Relaxed structures: amorphous SiO2/HfO2 with an oxide layer of 75% Gd and 25% Sc

Each slab has the added oxide between SiO2 below and HfO2 above. Learned potentials melted, quenched and relaxed it. DFT then relaxed only its middle, for up to 12 steps.

A slab (Gd6Hf24O108Sc2Si24), relaxed in r2SCAN:
164
Lattice="10.5 0 0 0 10.5 0 0 0 29" pbc="T T F"
O 2.996 5.014 5.002
O 5.246 6.572 5.343
O 5.366 3.873 5.403
Si 4.455 5.193 5.705
O 7.318 8.254 5.938
O 0.257 4.085 5.967
O 7.016 1.911 6.142
Si 1.819 4.564 6.07
O 10.146 8.079 6.292
Si 5.887 7.631 6.428
O 3.101 0.407 6.523
O 2.465 3.141 6.591
Si 5.922 2.995 6.663
O 1.563 6.036 6.733
O 4.772 8.794 6.681
Si 8.675 8.676 6.775
O 8.685 10.321 6.824
O 2.119 8.527 7.109
Si 8.118 1.306 7.176
Si 0.922 7.451 7.172
Si 3.167 1.871 7.271
O 9.255 2.443 7.287
Si 3.418 9.474 7.256
O 4.739 2.2 7.419
Si 10.026 3.853 7.42
O 4.248 5.209 7.363
O 6.521 4.073 7.754
O 9.201 5.213 7.821
O 6.17 6.789 7.801
O 8.483 7.932 8.201
Si 5.619 5.339 8.273
O 7.323 1.287 8.591
O 0.644 3.569 8.574
O 2.486 1.594 8.727
Si 9.276 6.598 8.719
O 0.328 7.123 8.666
O 3.622 9.763 8.859
O 1.032 10.126 9.512
Si 2.581 0.239 9.618
O 5.251 5.338 9.784
O 8.907 2.916 10.023
Si 7.981 1.578 10.077
Si 0.033 3.281 10.078
O 8.728 6.189 10.148
O 9.023 0.298 10.486
Si 0.152 0.38 10.62
O 0.618 1.911 10.71
O 0.387 4.487 11.047
O 2.841 0.388 11.217
O 6.989 1.553 11.361
Si 5.293 5.386 11.385
Si 8.173 6.362 11.665
O 4.778 3.904 11.823
O 6.839 5.496 11.823
O 7.93 7.922 11.93
O 4.408 6.531 12.011
O 0.466 10.204 12.087
Si 0.101 4.811 12.639
Si 2.142 10.356 12.621
O 9.27 5.735 12.672
Gd 8.758 9.579 12.791
Si 6.578 1.666 12.966
O 2.651 8.925 13.022
O 4.924 1.632 13.167
Si 4.955 3.324 13.317
O 1.325 5.596 13.28
O 10.336 3.393 13.383
Gd 2.997 6.845 13.518
O 6.626 3.191 13.606
O 7.458 0.604 13.8
O 2.058 0.907 13.869
O 4.03 4.168 14.29
O 9.244 8.089 14.503
Sc 0.312 1.987 14.575
O 10.076 10.485 14.687
Si 10.332 8.99 15.31
O 1.331 8.447 15.416
O 7.176 5.711 15.599
O 2.991 6.479 15.864
Gd 3.088 0.715 16.068
O 9.348 2.452 16.07
O 6.921 9.056 16.144
Gd 8.137 0.443 16.206
O 1.538 2.423 16.158
Gd 3.083 4.183 16.233
Hf 8.016 7.318 16.16
O 3.602 9.067 16.434
O 4.455 2.381 16.492
Sc 8.309 4.295 16.472
Si 2.494 7.886 16.491
O 9.506 5.962 16.742
O 9.633 9.102 16.767
O 1.483 0.414 17.878
O 6.76 0.901 17.874
Hf 0.381 2.34 17.922
O 1.668 7.742 17.908
Gd 5.513 9.215 17.925
O 6.78 4.106 18.033
O 1.458 4.269 17.985
O 7.006 7.163 18.029
O 4.144 0.588 18.266
O 9.445 0.716 18.265
O 9.452 3.914 18.297
O 4.154 4.236 18.288
Hf 5.303 2.315 18.388
O 4.323 7.333 18.357
Hf 0.052 5.751 18.545
Hf 0.109 9.44 18.636
Hf 5.543 5.763 18.727
O 9.703 7.606 18.768
O 1.597 2.324 19.593
O 6.994 9.327 19.635
Hf 2.791 0.531 19.753
Hf 7.991 0.684 19.768
Hf 8.042 3.941 19.838
Hf 2.706 4.122 19.774
Hf 2.888 7.622 19.787
Hf 8.021 7.593 19.829
O 6.75 2.336 19.946
O 1.642 5.924 19.878
O 1.616 9.319 19.958
O 4.069 2.368 20.159
O 9.38 5.639 20.218
O 6.871 5.792 20.163
O 4.087 9.319 20.238
O 9.273 2.32 20.31
O 4.144 5.77 20.299
O 9.389 9.524 20.274
O 2.929 0.59 21.902
O 8.18 0.59 21.891
O 2.93 4.069 21.9
O 8.181 4.067 21.892
O 2.943 7.578 21.897
O 8.194 7.578 21.887
O 0.21 0.581 22.097
O 5.458 0.58 22.096
O 0.211 4.074 22.098
O 5.459 4.074 22.096
O 0.221 7.577 22.088
O 5.469 7.578 22.084
Hf 4.342 2.328 22.388
Hf 9.594 2.326 22.381
Hf 4.354 5.827 22.378
Hf 9.607 5.825 22.374
Hf 4.354 9.328 22.38
Hf 9.607 9.327 22.372
Hf 1.684 0.578 23.488
Hf 6.937 0.579 23.48
Hf 1.686 4.073 23.487
Hf 6.937 4.074 23.48
Hf 1.692 7.576 23.481
Hf 6.944 7.577 23.472
O 8.239 5.826 23.843
O 8.239 9.33 23.841
O 0.536 2.326 23.91
O 2.98 2.329 23.869
O 5.789 2.328 23.909
O 8.231 2.328 23.86
O 0.547 5.83 23.905
O 2.988 5.826 23.851
O 5.799 5.831 23.901
O 0.546 9.324 23.904
O 2.988 9.329 23.852
O 5.8 9.325 23.902

A slab (Gd6Hf24O108Sc2Si24), relaxed in r2SCAN:
164
Lattice="10.5 0 0 0 10.5 0 0 0 29" pbc="T T F"
O 10.183 8.895 5.168
O 0.717 1.18 5.391
O 9.416 6.224 5.439
O 10.373 3.712 5.517
O 7.665 4.291 5.788
O 4.187 0.811 5.886
O 5.076 3.48 5.931
Si 9.2 7.764 5.934
Si 0.645 10.102 5.863
O 7.568 8.087 5.988
O 2.205 9.547 6.019
O 2.51 2.918 6.068
Si 9.216 4.729 6.093
Si 0.905 2.618 6.194
O 4.89 8.663 6.341
Si 3.995 2.358 6.46
Si 6.223 4.49 6.536
O 5.842 6.102 6.498
Si 3.746 9.859 6.559
Si 6.169 7.696 6.796
O 10.27 10.38 7.196
O 9.73 7.758 7.469
O 9.373 4.705 7.723
O 0.59 2.769 7.814
O 4.166 2.169 8.08
O 6.368 3.982 8.064
Si 9.988 9.17 8.21
O 3.679 10.112 8.179
O 6.127 0.39 8.361
O 6.428 7.874 8.42
Si 10.389 3.931 8.735
Si 4.596 0.791 8.842
O 0.977 9.071 8.83
O 8.571 9.499 8.887
Si 7.232 10.256 9.376
O 0.795 4.964 9.535
Si 5.992 4.366 9.632
O 9.509 2.99 9.719
O 5.834 5.972 9.852
Si 6.644 7.424 9.958
O 4.628 3.682 10.165
O 4.595 0.733 10.445
O 7.754 0.994 10.389
Si 1.401 8.694 10.377
O 1.919 7.159 10.472
O 6.524 9.223 10.461
O 7.132 3.641 10.565
Si 8.332 2.572 10.697
O 2.491 9.809 10.764
Si 1.372 5.673 10.902
O 7.778 7.136 10.992
O 2.676 2.082 11.317
Si 3.297 0.519 11.444
Si 3.601 3.502 11.401
O 2.605 4.755 11.364
O 0.141 8.861 11.375
O 0.283 5.762 12.05
O 8.924 2.39 12.167
Hf 7.261 10.435 12.355
O 4.237 3.328 12.864
Si 10.144 8.712 12.924
O 3.501 0.22 12.997
O 5.409 5.983 13.029
Sc 7.298 6.821 12.986
O 6.497 1.445 13.055
O 9.056 9.956 13.14
O 8.288 5.066 13.179
O 9.354 7.337 13.18
O 6.474 8.932 13.332
Si 9.866 5.553 13.447
Si 9.841 2.523 13.523
O 0.545 1.441 13.568
O 0.069 3.941 13.669
Gd 2.646 2.038 13.909
Gd 6.357 3.63 13.928
O 0.776 8.992 14.053
Si 4.399 6.119 14.317
O 2.753 6.26 14.364
O 8.883 1.991 14.742
O 10.203 5.929 15.031
O 4.683 7.577 15.013
O 7.347 7.062 15.104
O 4.854 4.858 15.215
Gd 10.079 0.12 15.27
Gd 2.739 8.703 15.273
Hf 6.352 8.745 15.29
O 1.951 0.467 15.774
O 5.95 2.457 15.761
O 7.89 4.191 15.823
O 2.601 3.008 15.934
Gd 1.645 5.338 16.096
O 8.02 9.654 16.053
O 4.812 9.703 16.258
Sc 8.491 5.961 16.374
Hf 7.72 2.338 16.558
Si 2.337 1.661 16.832
O 1.422 7.728 16.789
O 9.289 1.031 17.302
Gd 5.29 4.35 17.331
O 6.737 5.995 17.643
O 3.331 5.6 17.696
O 10.383 5.608 17.703
O 3.562 1.214 17.817
O 6.663 0.759 17.889
O 1.23 2.1 17.902
O 8.745 7.72 18.042
Hf 8.25 9.81 18.087
O 7.163 3.305 18.209
Hf 4.869 10.04 18.225
Hf 0.269 7.668 18.362
O 10.321 9.623 18.602
O 3.623 8.554 18.653
O 6.51 8.803 18.73
Hf 10.357 1.229 19.207
O 9.534 3.034 19.208
O 4.816 3.135 19.307
Hf 3.396 6.757 19.292
Hf 7.06 6.898 19.307
Hf 6.55 2.002 19.527
Hf 10.404 4.668 19.497
Hf 2.973 2.357 19.602
O 1.393 6.57 19.699
O 1.736 3.869 19.834
O 8.426 0.601 19.87
O 5.204 6.127 19.904
O 5.046 0.632 19.974
O 1.67 0.805 20.032
O 8.674 5.803 19.977
O 3.345 1.957 21.588
O 6.844 1.954 21.589
O 10.351 1.959 21.59
O 3.343 7.206 21.587
O 6.848 7.203 21.584
O 10.355 7.208 21.587
O 3.341 4.679 21.785
O 6.844 4.676 21.781
O 10.345 4.679 21.781
O 3.346 9.929 21.788
O 6.845 9.927 21.782
O 10.347 9.929 21.787
Hf 1.596 0.544 22.074
Hf 5.094 0.543 22.073
Hf 8.594 0.541 22.074
Hf 1.594 5.796 22.071
Hf 5.092 5.791 22.067
Hf 8.593 5.791 22.069
Hf 3.341 3.206 23.174
Hf 6.841 3.205 23.173
Hf 10.344 3.208 23.174
Hf 3.345 8.455 23.173
Hf 6.845 8.453 23.171
Hf 10.348 8.457 23.175
O 1.595 1.914 23.547
O 5.093 1.909 23.546
O 8.59 1.91 23.545
O 1.595 7.162 23.547
O 5.096 7.158 23.54
O 8.595 7.16 23.54
O 1.591 4.357 23.6
O 5.093 4.351 23.595
O 8.593 4.352 23.596
O 1.597 9.605 23.604
O 5.097 9.6 23.598
O 8.593 9.601 23.599

A slab (Gd6Hf24O108Sc2Si24), relaxed in r2SCAN:
164
Lattice="10.5 0 0 0 10.5 0 0 0 29" pbc="T T F"
O 1.71 0.561 5.285
O 2.025 3.406 5.412
O 8.828 3.955 5.723
O 2.77 6.049 5.674
O 9.518 6.581 5.664
O 4.935 7.755 5.787
O 2.35 8.626 5.792
O 10.242 9.147 5.758
Si 1.447 2 6.005
O 10.325 1.927 6.128
Si 1.227 9.735 6.128
O 7.623 1.511 6.233
Si 3.375 7.465 6.243
O 7.717 8.217 6.339
Si 2.111 4.739 6.388
Si 9.323 7.994 6.447
Si 8.882 2.516 6.5
Si 9.522 5.212 6.507
Si 6.15 8.318 6.759
O 0.576 4.932 6.887
O 5.924 9.937 6.851
Si 6.875 0.625 7.399
O 2.175 1.933 7.463
O 3.033 4.495 7.684
O 1.116 10.161 7.717
O 8.635 5.38 7.875
O 3.365 7.484 7.868
O 9.944 7.774 7.953
O 8.842 2.826 8.098
O 5.944 7.46 8.139
O 8.086 10.448 8.244
O 5.98 1.523 8.392
Si 1.67 0.915 8.615
Si 8.258 4.146 8.85
Si 4.543 7.228 8.958
O 6.67 3.954 9.073
O 0.185 1.152 9.232
Si 3.435 4.444 9.223
Si 5.81 2.657 9.506
O 4.311 3.144 9.452
Si 10.153 7.831 9.532
O 4.286 5.766 9.599
O 2.553 1.253 9.939
Si 8.132 10.118 9.856
O 1.002 8.593 10.06
O 8.92 8.722 10.112
O 2.193 4.083 10.214
O 10.337 6.376 10.216
O 4.346 8.278 10.173
O 8.876 4.311 10.344
O 6.645 10.012 10.444
O 8.785 0.823 10.762
Si 10.351 1.171 10.804
Si 2.175 2.576 10.925
O 6.095 2.047 10.952
O 0.556 2.513 11.326
Si 9.639 5.381 11.301
Si 6.106 0.556 11.606
Si 1.078 9.032 11.616
Si 4.207 8.838 11.68
O 0.618 0.072 11.765
O 4.565 10.454 11.787
O 8.595 6.416 12.11
O 2.606 8.96 12.124
O 3.008 2.516 12.254
O 10.331 4.731 12.62
O 0.099 8.206 12.602
O 4.976 8.082 12.826
O 6.93 0.548 12.931
Si 9.132 7.659 13.102
O 7.967 8.687 13.316
Gd 2.178 4.455 13.621
Gd 3.01 0.554 13.657
O 7.136 3.599 13.967
O 4.423 4.368 14.028
Sc 8.635 5.04 14.027
O 2.131 6.465 14.083
Sc 6.32 8.141 14.259
O 6.687 6.06 14.375
Si 5.943 4.603 14.521
O 9.506 6.933 14.514
O 4.727 1.285 14.63
O 1.893 2.153 14.621
Gd 6.958 1.226 14.925
Gd 1.029 7.612 15.349
O 2.138 9.679 15.442
O 6.101 9.59 15.607
O 9.376 4.351 15.702
Gd 3.867 2.847 15.811
Gd 0.178 2.485 15.921
O 9.084 0.819 15.996
O 1.999 4.224 16.033
O 5.836 4.19 16.105
O 6.66 1.336 17.294
O 0.371 8.93 17.323
O 3.811 0.986 17.432
O 0.566 6.282 17.4
O 3.997 8.858 17.407
Hf 2.315 9.999 17.426
O 0.773 1.018 17.512
O 7.467 6.312 17.549
Hf 9.181 5.12 17.603
Hf 5.69 9.995 17.55
O 3.955 6.1 17.666
O 7.633 9.246 17.689
Hf 9.367 10.221 17.652
O 4.008 3.684 17.822
Hf 2.259 4.869 17.929
O 0.071 3.641 18.017
Hf 5.806 4.822 18.056
O 7.786 3.811 18.211
Hf 3.983 7.541 19.041
Hf 3.962 2.135 19.148
Hf 7.226 2.084 19.052
Hf 0.482 7.555 19.07
Hf 7.551 7.648 19.088
O 2.199 8.642 19.068
O 5.745 8.6 19.142
Hf 0.675 2.121 19.19
O 9.177 1.114 19.28
O 2.224 3.36 19.346
O 9.337 8.697 19.356
O 5.637 0.765 19.547
O 5.691 3.324 19.453
O 9.298 6.093 19.474
O 2.262 0.828 19.582
O 2.144 6.143 19.571
O 5.76 6.137 19.591
O 0.459 2 21.196
O 3.965 1.996 21.202
O 7.466 2.003 21.207
O 0.464 7.246 21.192
O 3.974 7.245 21.197
O 7.481 7.251 21.201
O 0.469 4.718 21.394
O 3.97 4.717 21.398
O 7.469 4.724 21.404
O 0.467 9.972 21.386
O 3.972 9.969 21.389
O 7.471 9.973 21.397
Hf 2.218 0.585 21.675
Hf 5.721 0.588 21.688
Hf 9.218 0.592 21.681
Hf 2.22 5.831 21.679
Hf 5.721 5.836 21.686
Hf 9.223 5.839 21.683
Hf 0.466 3.247 22.786
Hf 3.966 3.246 22.79
Hf 7.467 3.253 22.794
Hf 0.47 8.5 22.776
Hf 3.972 8.498 22.78
Hf 7.475 8.501 22.786
O 2.22 7.203 23.145
O 2.211 1.951 23.151
O 5.713 1.954 23.164
O 9.219 1.958 23.159
O 2.217 4.394 23.213
O 5.714 4.397 23.218
O 9.22 4.402 23.215
O 5.725 7.204 23.156
O 9.23 7.207 23.158
O 2.221 9.645 23.201
O 5.721 9.645 23.21
O 9.223 9.651 23.208

A slab (Gd6Hf24O108Sc2Si24), relaxed in r2SCAN:
164
Lattice="10.5 0 0 0 10.5 0 0 0 29" pbc="T T F"
O 8.546 9.016 5.129
O 9.991 1.163 5.326
O 8.214 6.169 5.359
O 1.482 3.083 5.754
O 9.409 3.753 5.772
Si 7.879 7.685 5.893
Si 9.007 10.452 5.881
O 6.736 4.058 5.955
O 2.165 5.665 6.038
O 6.249 7.796 6.048
O 7.59 0.715 6.097
Si 10.462 2.546 6.115
Si 8.198 4.75 6.202
O 3.49 7.952 6.341
O 4.088 3.887 6.375
Si 2.477 4.132 6.522
O 5.176 10.099 6.564
Si 4.969 8.501 6.786
Si 2.273 7.023 6.936
Si 5.566 3.624 7.003
O 0.841 7.789 6.985
Si 6.334 0.602 7.116
O 9.816 9.944 7.206
O 5.664 2.043 7.316
O 8.616 7.689 7.33
O 10.492 2.224 7.698
Si 10.016 8.405 7.707
O 8.33 4.993 7.819
O 2.137 4.033 8.107
O 5.89 4.426 8.402
O 4.992 8.235 8.375
O 6.987 0.029 8.481
O 2.608 6.528 8.461
Si 0.297 1.572 9.134
Si 7.31 4.896 9.083
O 1.684 0.747 9.218
Si 1.803 5.287 9.165
O 10.239 8.411 9.281
O 0.227 5.58 9.44
O 9.612 0.556 9.544
O 8.066 6.153 9.913
Si 4.504 8.425 9.895
O 2.988 9.004 10.024
Si 6.983 10.184 10.1
O 7.229 3.849 10.342
Si 9.833 9.62 10.29
O 0.264 2.657 10.364
O 5.616 9.421 10.535
Si 2.139 10.314 10.506
O 2.495 5.209 10.649
Si 9.571 5.961 10.584
O 4.608 6.967 10.61
O 8.27 9.322 10.67
O 6.989 1.057 10.941
O 4.807 4.362 11.165
O 0.687 9.812 11.165
Si 3.92 5.686 11.296
O 3.043 0.673 11.495
O 9.4 4.599 11.515
Si 10.035 3.142 11.738
Si 6.355 4.168 11.667
O 10.133 6.944 11.735
O 8.992 2.041 12.341
Si 7.423 1.541 12.424
O 6.425 2.837 12.658
O 6.567 5.327 12.741
O 0.696 3.497 12.816
O 3.629 6.033 12.842
Gd 2.226 1.914 13.044
Gd 0.655 5.757 13.263
O 7.19 0.482 13.611
O 0.862 0.346 13.724
O 4.155 8.585 14.034
Si 3.648 7.056 14.2
O 3.616 3.387 14.267
O 2.004 7.248 14.319
Sc 2.138 9.471 14.437
O 3.475 0.643 14.475
Gd 5.651 4.419 14.489
Sc 5.459 10.357 14.595
O 9.727 5.579 14.916
Gd 9.743 0.871 14.985
O 8.541 2.995 15.157
O 4.509 6.159 15.263
Gd 8.363 7.674 15.638
O 1.054 2.303 15.662
Si 8.747 4.484 15.715
O 7.331 5.4 15.731
O 6.464 9.145 15.723
O 9.797 9.27 15.689
Hf 3.385 2.216 15.844
O 5.345 1.526 15.979
O 1.929 9.619 16.293
O 4.294 3.578 17.195
O 9.437 4.42 17.258
O 9.766 7.361 17.419
O 10.198 0.594 17.547
O 2.461 1.418 17.512
Hf 0.494 9.101 17.517
Gd 5.689 5.859 17.571
O 7.259 7.524 17.565
O 7.325 0.611 17.674
Hf 0.664 2.366 17.657
O 1.655 4.18 17.658
O 1.749 7.317 17.681
O 6.828 3.868 17.768
Hf 6.143 9.309 17.755
Hf 5.806 2.14 17.984
Hf 0.472 5.775 18.035
O 4.644 7.981 18.067
O 4.782 0.175 18.321
Hf 8.653 0.631 19.145
O 9.575 2.503 19.069
Hf 3.142 3.974 19.087
Hf 8.254 4.084 19.142
O 4.182 5.663 19.119
Hf 3.091 7.412 19.127
Hf 3.121 0.688 19.216
Hf 8.462 7.515 19.199
O 9.616 9.262 19.22
O 1.969 9.373 19.32
O 4.36 2.381 19.459
O 9.586 5.763 19.47
O 1.724 2.313 19.637
O 7.044 5.848 19.583
O 7.082 9.232 19.602
O 7.115 2.234 19.678
O 1.743 5.758 19.681
O 2.965 0.552 21.27
O 8.217 0.554 21.279
O 2.963 4.056 21.272
O 8.213 4.057 21.279
O 2.965 7.555 21.271
O 8.216 7.553 21.278
O 0.437 0.559 21.47
O 5.689 0.561 21.47
O 0.435 4.059 21.467
O 5.688 4.06 21.47
O 0.438 7.558 21.469
O 5.689 7.56 21.472
Hf 1.551 2.31 21.755
Hf 6.803 2.31 21.762
Hf 1.552 5.809 21.755
Hf 6.804 5.81 21.764
Hf 1.553 9.309 21.756
Hf 6.804 9.31 21.763
Hf 4.216 0.558 22.856
Hf 9.469 0.558 22.862
Hf 4.216 4.059 22.856
Hf 9.469 4.058 22.861
Hf 4.216 7.559 22.857
Hf 9.468 7.558 22.861
O 2.921 2.307 23.226
O 8.173 2.31 23.235
O 2.923 5.81 23.227
O 8.174 5.81 23.237
O 2.923 9.307 23.228
O 8.175 9.306 23.236
O 0.114 2.31 23.283
O 5.362 2.309 23.284
O 0.116 5.808 23.282
O 5.363 5.809 23.284
O 0.115 9.31 23.282
O 5.363 9.311 23.283

A slab (Gd6Hf24O108Sc2Si24), relaxed in r2SCAN:
164
Lattice="10.5 0 0 0 10.5 0 0 0 29" pbc="T T F"
O 1.194 2.421 5.119
O 9.444 0.815 5.479
O 3.773 2.955 5.545
O 1.853 4.984 5.502
O 1.628 7.661 5.597
Si 2.246 3.444 5.837
O 3.962 6.274 5.823
O 5.391 8.342 5.753
O 7.312 9.922 5.778
O 5.031 0.62 5.893
Si 0.433 1.247 5.941
O 1.341 10.381 5.898
O 9.752 8.802 6.068
Si 2.404 6.354 6.192
O 6.418 5.698 6.324
Si 0.856 8.887 6.335
Si 8.786 10.09 6.331
Si 5.823 9.786 6.367
Si 4.861 2.137 6.452
O 6.269 3.005 6.463
Si 5.295 6.881 6.467
Si 6.443 4.4 7.316
O 0.125 1.775 7.444
O 2.088 3.343 7.436
O 2.34 6.485 7.821
O 1.108 8.76 7.933
O 8.699 10.322 7.946
O 4.353 1.982 8.003
O 5.719 9.681 7.995
O 5.27 7.155 8.069
O 5.158 4.375 8.312
O 7.704 4.504 8.347
Si 0.986 2.712 8.425
Si 1.553 7.498 8.835
Si 5.941 8.342 8.924
O 0.121 3.906 9.072
O 1.75 1.502 9.162
Si 4.62 3.03 9.181
O 0.307 6.644 9.346
O 7.527 8.469 9.374
Si 8.377 9.905 9.462
Si 7.935 4.515 9.992
O 2.48 7.993 10.029
O 5.863 2.63 10.069
Si 0.237 5.207 10.097
O 7.364 0.456 10.18
O 5.044 8.529 10.268
O 9.769 10.037 10.299
O 3.495 2.68 10.483
Si 2.457 1.314 10.572
O 8.179 3.003 10.607
O 9.221 5.267 10.633
O 6.682 5.399 10.554
O 3.308 10.442 10.836
Si 7.047 1.871 10.857
Si 3.581 8.806 10.915
O 1.524 5.116 11.082
O 1.15 1.323 11.536
Si 10.427 0.206 11.669
O 4.54 5.325 12.081
Si 6.156 5.709 12.058
O 6.395 1.678 12.345
O 3.423 8.015 12.322
O 0.737 9.458 12.313
Hf 2.528 6.188 12.443
O 9.251 0.797 12.56
Gd 4.684 3.16 12.841
O 6.534 7.076 12.769
O 6.855 4.433 12.895
O 0.796 6.947 12.992
Si 0.453 8.422 13.507
O 2.982 2.597 13.939
Gd 7.661 0.777 13.972
O 9.413 8.713 14.074
O 2.734 5.156 14.184
Si 7.104 4.154 14.531
Gd 7.629 7.46 14.585
O 7.957 2.8 14.799
Si 2.197 3.672 14.849
O 5.513 3.955 14.921
O 1.24 8.752 14.882
O 0.617 3.446 14.978
O 7.748 5.441 15.239
O 6.029 10.313 15.488
O 8.94 0.528 15.817
O 5.834 7.45 15.95
Hf 10.285 9.463 16.029
Gd 4.372 5.594 16.061
Sc 10.112 2.248 16.153
O 0.924 0.624 16.341
O 2.791 3.848 16.385
Hf 4.789 9.052 16.417
O 3.267 7.645 16.517
O 8.618 8.486 16.658
Gd 7.379 0.556 17.46
O 8.709 2.468 17.775
O 0.739 8.964 17.892
O 6.119 2.352 18.048
O 0.72 2.471 18.009
O 5.964 5.41 17.96
Gd 7.401 7.247 17.973
O 6.067 9.174 17.984
Sc 1.905 0.542 18.076
O 8.685 5.454 18.056
O 3.394 5.628 18.089
O 0.948 5.723 18.135
O 3.562 9.714 18.145
Hf 2.188 7.358 18.233
Hf 2.221 3.896 18.415
O 3.222 1.981 18.546
Hf 7.449 3.931 18.463
O 8.948 0.247 19.15
Hf 9.948 2.171 19.533
Hf 4.867 2.305 19.594
Hf 4.759 5.701 19.612
Hf 10.018 5.682 19.559
O 8.949 7.543 19.57
Hf 4.888 9.108 19.63
Hf 10.109 9.141 19.631
O 3.608 7.5 19.668
O 3.655 4.002 19.89
O 0.9 0.45 19.983
O 5.728 0.458 20.049
O 8.832 3.837 19.95
O 6.1 7.423 20.018
O 0.87 3.941 20.061
O 6.156 3.982 20.097
O 0.943 7.482 20.071
O 4.935 2.202 21.709
O 10.185 2.203 21.707
O 4.934 5.705 21.708
O 10.184 5.705 21.706
O 4.933 9.202 21.706
O 10.184 9.205 21.706
O 2.213 2.196 21.904
O 7.462 2.197 21.904
O 2.212 5.694 21.903
O 7.463 5.695 21.905
O 2.212 9.196 21.903
O 7.462 9.196 21.902
Hf 1.099 0.446 22.192
Hf 6.349 0.445 22.191
Hf 1.1 3.946 22.191
Hf 6.35 3.947 22.193
Hf 1.1 7.446 22.189
Hf 6.349 7.446 22.192
Hf 3.685 2.195 23.293
Hf 8.936 2.196 23.293
Hf 3.684 5.695 23.292
Hf 8.936 5.696 23.291
Hf 3.685 9.194 23.291
Hf 8.935 9.196 23.292
O 2.54 0.445 23.717
O 4.981 0.448 23.663
O 7.79 0.446 23.716
O 10.231 0.451 23.665
O 2.539 3.945 23.718
O 7.79 3.946 23.72
O 4.98 3.95 23.664
O 10.231 3.951 23.662
O 2.54 7.444 23.715
O 7.791 7.446 23.717
O 4.98 7.45 23.665
O 10.231 7.451 23.662

A slab (Gd6Hf24O108Sc2Si24), relaxed in r2SCAN:
164
Lattice="10.5 0 0 0 10.5 0 0 0 29" pbc="T T F"
O 4.05 3.231 5.262
O 6.595 4.036 5.334
O 1.349 4.02 5.514
O 7.47 6.649 5.525
O 6.12 1.372 5.671
O 3.249 5.728 5.744
O 5.039 7.69 5.68
Si 5.555 2.891 5.846
O 9.084 4.483 5.933
O 6.96 9.418 5.881
Si 2.902 4.169 5.994
Si 7.578 5.099 6.098
Si 6.583 7.89 6.161
O 8.576 0.774 6.353
Si 0.034 3.964 6.498
Si 3.808 7.034 6.508
Si 7.029 0.372 6.607
O 2.605 8.134 6.618
O 0.008 2.388 6.886
O 0.534 10.145 6.85
Si 9.966 0.881 7.163
O 5.448 2.96 7.453
Si 1.488 8.949 7.504
O 2.979 3.756 7.585
O 6.995 5.216 7.634
O 0.316 5.029 7.69
O 6.71 7.757 7.785
O 4.504 6.445 7.883
O 0.514 7.755 8.06
O 6.599 0.377 8.232
Si 4.164 3.02 8.41
Si 6.077 6.374 8.352
O 2.411 9.719 8.59
O 9.461 0.794 8.693
Si 0.559 6.25 8.701
O 3.743 1.508 8.818
O 1.28 1.619 9.326
Si 2.574 0.643 9.49
Si 6.723 9.831 9.524
O 1.924 5.909 9.556
O 9.688 6.465 9.591
O 8.091 8.868 9.58
O 4.098 4.029 9.72
O 5.362 9.012 9.741
Si 10.274 1.534 9.905
O 6.197 6.18 9.924
Si 8.999 7.749 10.341
O 9.592 2.903 10.394
Si 2.877 4.843 10.518
Gd 3.558 8.507 10.674
O 6.891 0.358 10.774
O 2.832 0.052 10.942
O 10.259 8.573 10.996
O 0.006 0.726 11.322
O 7.694 4.457 11.264
Si 6.987 5.891 11.319
O 2.049 3.835 11.416
O 3.583 6.029 11.427
O 8.088 7.068 11.499
Si 8.767 3.37 11.768
Si 10.146 9.802 12.033
Si 7.435 0.569 12.263
O 7.97 2.077 12.345
O 5.928 5.929 12.514
O 8.637 9.985 12.567
O 4.13 8.104 12.685
Si 4.446 6.527 12.787
O 9.791 3.833 12.902
Gd 1.109 2.668 13.037
O 0.676 9.516 13.24
O 6.374 0.313 13.436
O 6.581 8.168 14.144
O 3.93 6.039 14.216
Si 6.099 9.628 14.536
O 10.482 1.206 14.557
O 2.455 2.802 14.706
Si 0.425 10.158 14.746
O 4.546 9.827 14.966
Gd 8.248 7.717 15.525
O 9.652 9.498 15.475
Gd 3.385 7.972 15.587
O 1.758 9.843 15.62
Gd 3.52 1.102 15.735
Gd 3.531 4.48 15.708
O 7.758 2.596 15.868
O 4.975 2.717 15.941
O 9.765 6.02 15.865
O 7.006 9.936 15.9
Sc 8.667 0.87 16.018
O 7.029 5.914 16.047
Sc 8.421 4.463 16.058
O 2.135 6.26 16.123
Hf 0.614 5.91 17.322
Hf 6.137 2.567 17.514
O 10.06 3.987 17.471
O 4.832 4.771 17.53
O 5.173 7.875 17.496
O 5.008 0.678 17.572
O 10.235 0.946 17.569
O 2.693 8.46 17.628
O 2.343 1.022 17.73
O 2.173 4.178 17.684
O 0.097 7.888 17.733
O 7.55 0.895 17.821
O 7.746 7.952 17.757
O 7.406 4.268 17.895
Hf 6.313 6.149 17.991
Hf 6.313 9.607 18.047
Hf 1.091 9.65 18.007
Hf 0.985 2.588 18.191
O 4.782 2.696 19.102
Hf 3.621 4.532 19.216
O 10.038 5.954 19.178
Hf 3.752 0.907 19.277
Hf 8.899 0.893 19.335
Hf 8.856 4.264 19.323
Hf 9.112 7.802 19.262
Hf 3.717 7.867 19.253
O 10.075 9.655 19.414
O 4.887 6.206 19.517
O 4.848 9.607 19.488
O 10.122 2.596 19.626
O 2.368 6.192 19.611
O 7.591 6.147 19.682
O 2.258 9.743 19.715
O 7.55 9.661 19.706
O 2.318 2.63 19.755
O 7.602 2.58 19.775
O 3.487 0.899 21.375
O 8.736 0.9 21.368
O 3.484 4.396 21.376
O 8.734 4.397 21.37
O 3.482 7.894 21.369
O 8.732 7.895 21.364
O 0.957 0.899 21.569
O 6.204 0.895 21.566
O 0.954 4.397 21.57
O 6.203 4.394 21.568
O 0.951 7.897 21.558
O 6.202 7.896 21.558
Hf 7.318 6.146 21.847
Hf 7.318 9.645 21.845
Hf 2.071 2.648 21.86
Hf 7.32 2.646 21.853
Hf 2.068 6.148 21.853
Hf 2.068 9.646 21.851
Hf 4.733 0.893 22.96
Hf 9.982 0.895 22.956
Hf 4.732 4.395 22.961
Hf 9.979 4.396 22.959
Hf 4.731 7.893 22.953
Hf 9.979 7.896 22.951
O 3.434 2.649 23.339
O 8.682 2.648 23.33
O 3.432 6.149 23.331
O 8.681 6.151 23.326
O 3.434 9.644 23.326
O 8.683 9.647 23.321
O 0.625 2.647 23.383
O 5.877 2.643 23.379
O 0.624 6.149 23.377
O 5.876 6.147 23.375
O 0.626 9.643 23.375
O 5.878 9.642 23.375
